Ag3SeF (R3)

Ag3SeF was built from Ag3SF (R3; itself a constructed crystal) by replacing S by Se.

Our DFT code relaxed the cell in r2SCAN, with our DFT code's soft PAW datasets, plane waves to 500 eV, Gaussian smearing of 0.02 eV. That geometry also served for the hybrid HSE06 (our DFT code). A copy was also relaxed with PBEsol (our DFT code).

Computing times, on virtual CPUs of a shared AMD EPYC server
Method | k-points | One run
r2SCAN (our DFT code) | 6×6×6 | 39 s on 1 CPU
PBEsol (our DFT code) | 6×6×6 | 21 s on 1 CPU
r2SCAN+D3(BJ) (our DFT code) | 6×6×6 | 20 s on 1 CPU
HSE06 (our DFT code) | 3×3×3 | 26 s on 1 CPU
DD-r2SCANH (VASP) | 3×3×3 | not given
One run is the wall time to compute the 5-atom cell from scratch, at fixed geometry with those k-points, plus any analysis of its bands, orbitals and charges, which differs between methods. One run of DD-r2SCANH (VASP) leaves out the run for its permittivity.

The crystal is trigonal (R3). Its primitive cell in JSON:
{"lattice_angstrom": [[3.1808, 1.8364, 2.8849], [-3.1808, 1.8364, 2.8849], [0.0, -3.6728, 2.8849]], "species": ["F", "Se", "Ag", "Ag", "Ag"], "fractional": [[0.6435, 0.6435, 0.6435], [0.2336, 0.2336, 0.2336], [0.9777, 0.2785, 0.7524], [0.7524, 0.9777, 0.2785], [0.2785, 0.7524, 0.9777]]}

Band gap (eV): r2SCAN gives 0.64, HSE06 gives 1.22, PBEsol gives 0.43
Formation energy (eV/atom): r2SCAN gives −0.531, PBEsol gives −0.379
Volume per atom (Å³): r2SCAN gives 20.22, PBEsol gives 19.40
Bulk modulus (GPa): PBEsol gives 50
Harmonic-mean electron mass (m_e): r2SCAN gives 0.507, PBEsol gives 0.776
Harmonic-mean hole mass (m_e): r2SCAN gives 0.80, PBEsol gives 0.68

In r2SCAN the gap is indirect; the valence edge is mainly Se p and Ag d. Local-orbital PBEsol+D3 in the program SIESTA disagrees on the bulk modulus, giving 79 GPa. AK13 in the program VASP disagrees on the harmonic-mean hole mass, giving 1.03 m_e.

At 0 K, r2SCAN finds no imaginary vibration at the zone centre, though the machine-learned potential SevenNet-0 finds a vibration that is very soft or unstable.